Relaxed structures from a DFT study of MoH2 adsorbed on Mo(321)

They can include metastable forms and reference structures, such as a clean host or a free molecule. Learned potentials proposed many of the starting structures, and made any amorphous part.

A slab (H2Mo67), relaxed in rev-vdW-DF2 with the first 30 atoms held:
69
Lattice="9.9571 0 0 -1.9914 11.1768 0 0 0 22.5" pbc="T T F"
Mo 0 0 6
Mo 7.966 1.863 6
Mo 5.974 3.726 6
Mo 3.983 5.588 6
Mo 1.991 7.451 6
Mo 0 9.314 6
Mo 2.987 0.532 6.841
Mo 0.996 2.395 6.841
Mo 8.961 4.258 6.841
Mo 6.97 6.121 6.841
Mo 4.978 7.983 6.841
Mo 2.987 9.846 6.841
Mo 5.974 1.065 7.683
Mo 3.983 2.927 7.683
Mo 1.991 4.79 7.683
Mo 0 6.653 7.683
Mo 7.966 8.516 7.683
Mo 5.974 10.379 7.683
Mo 8.961 1.597 8.525
Mo 6.97 3.46 8.525
Mo 4.978 5.322 8.525
Mo 2.987 7.185 8.525
Mo 0.996 9.048 8.525
Mo -0.996 10.911 8.525
Mo 3.983 0.266 9.366
Mo 1.991 2.129 9.366
Mo 0 3.992 9.366
Mo 7.966 5.854 9.366
Mo 5.974 7.717 9.366
Mo 3.983 9.58 9.366
Mo 6.992 0.795 10.219
Mo 4.997 2.658 10.215
Mo 3.006 4.518 10.22
Mo 1.015 6.375 10.21
Mo -0.991 8.243 10.172
Mo 6.98 10.106 10.226
Mo 0.046 1.304 11.066
Mo 8.004 3.167 11.068
Mo 6.011 5.034 11.072
Mo 4.014 6.902 11.076
Mo 2.042 8.753 11.064
Mo 0.031 10.625 11.054
Mo 3.027 1.841 11.913
Mo 1.036 3.699 11.913
Mo -0.961 5.561 11.905
Mo 6.984 7.441 11.869
Mo 5.029 9.295 11.909
Mo 3.033 11.155 11.911
Mo -0.01 7.988 12.691
Mo 7.984 0.544 12.785
Mo 5.998 2.386 12.769
Mo 4.003 4.252 12.767
Mo 2.028 6.095 12.825
Mo 7.972 9.84 12.77
Mo 0.976 1.081 13.499
Mo 8.923 2.938 13.49
Mo 6.959 4.813 13.502
Mo 4.986 6.666 13.493
Mo 0.99 10.419 13.549
Mo 2.97 8.501 13.561
Mo 3.961 1.591 14.231
Mo 1.95 3.435 14.249
Mo 5.988 9.01 14.232
Mo 3.963 10.9 14.222
Mo 0.016 5.302 14.27
Mo 7.929 7.171 14.271
Mo 0.772 7.857 14.926
H 2.019 9.371 15.044
H -0.586 6.593 15.63

A slab (H2Mo67), relaxed in rev-vdW-DF2 with the first 30 atoms held:
69
Lattice="9.9571 0 0 -1.9914 11.1768 0 0 0 22.5" pbc="T T F"
Mo 0 0 6
Mo 7.966 1.863 6
Mo 5.974 3.726 6
Mo 3.983 5.588 6
Mo 1.991 7.451 6
Mo 0 9.314 6
Mo 2.987 0.532 6.841
Mo 0.996 2.395 6.841
Mo 8.961 4.258 6.841
Mo 6.97 6.121 6.841
Mo 4.978 7.983 6.841
Mo 2.987 9.846 6.841
Mo 5.974 1.065 7.683
Mo 3.983 2.927 7.683
Mo 1.991 4.79 7.683
Mo 0 6.653 7.683
Mo 7.966 8.516 7.683
Mo 5.974 10.379 7.683
Mo 8.961 1.597 8.525
Mo 6.97 3.46 8.525
Mo 4.978 5.322 8.525
Mo 2.987 7.185 8.525
Mo 0.996 9.048 8.525
Mo -0.996 10.911 8.525
Mo 3.983 0.266 9.366
Mo 1.991 2.129 9.366
Mo 0 3.992 9.366
Mo 7.966 5.854 9.366
Mo 5.974 7.717 9.366
Mo 3.983 9.58 9.366
Mo 6.992 0.786 10.217
Mo 4.997 2.651 10.21
Mo 2.989 4.514 10.17
Mo 1.006 6.382 10.23
Mo -0.975 8.248 10.218
Mo 6.989 10.106 10.218
Mo 0.038 1.31 11.074
Mo 7.999 3.169 11.07
Mo 6.013 5.043 11.065
Mo 4.013 6.893 11.051
Mo 2.039 8.762 11.067
Mo 0.038 10.618 11.072
Mo 3.023 1.839 11.904
Mo 1.011 3.718 11.872
Mo -0.95 5.565 11.903
Mo 7.021 7.427 11.912
Mo 5.02 9.278 11.923
Mo 3.029 11.149 11.912
Mo 3.98 4.265 12.689
Mo 1.996 6.122 12.748
Mo 7.984 0.518 12.773
Mo 6.017 2.358 12.809
Mo 0.008 7.99 12.781
Mo 7.989 9.837 12.772
Mo 0.989 1.107 13.502
Mo 8.968 2.927 13.498
Mo 6.955 4.787 13.532
Mo 2.958 8.543 13.489
Mo 0.963 10.395 13.488
Mo 4.946 6.669 13.626
Mo 0 5.27 14.223
Mo 7.954 7.168 14.235
Mo 5.961 9.015 14.232
Mo 4.003 1.589 14.272
Mo 1.969 3.477 14.272
Mo 3.941 10.903 14.25
Mo 4.857 4.178 14.909
H 4.518 6.008 15.331
H 3.401 2.874 15.611
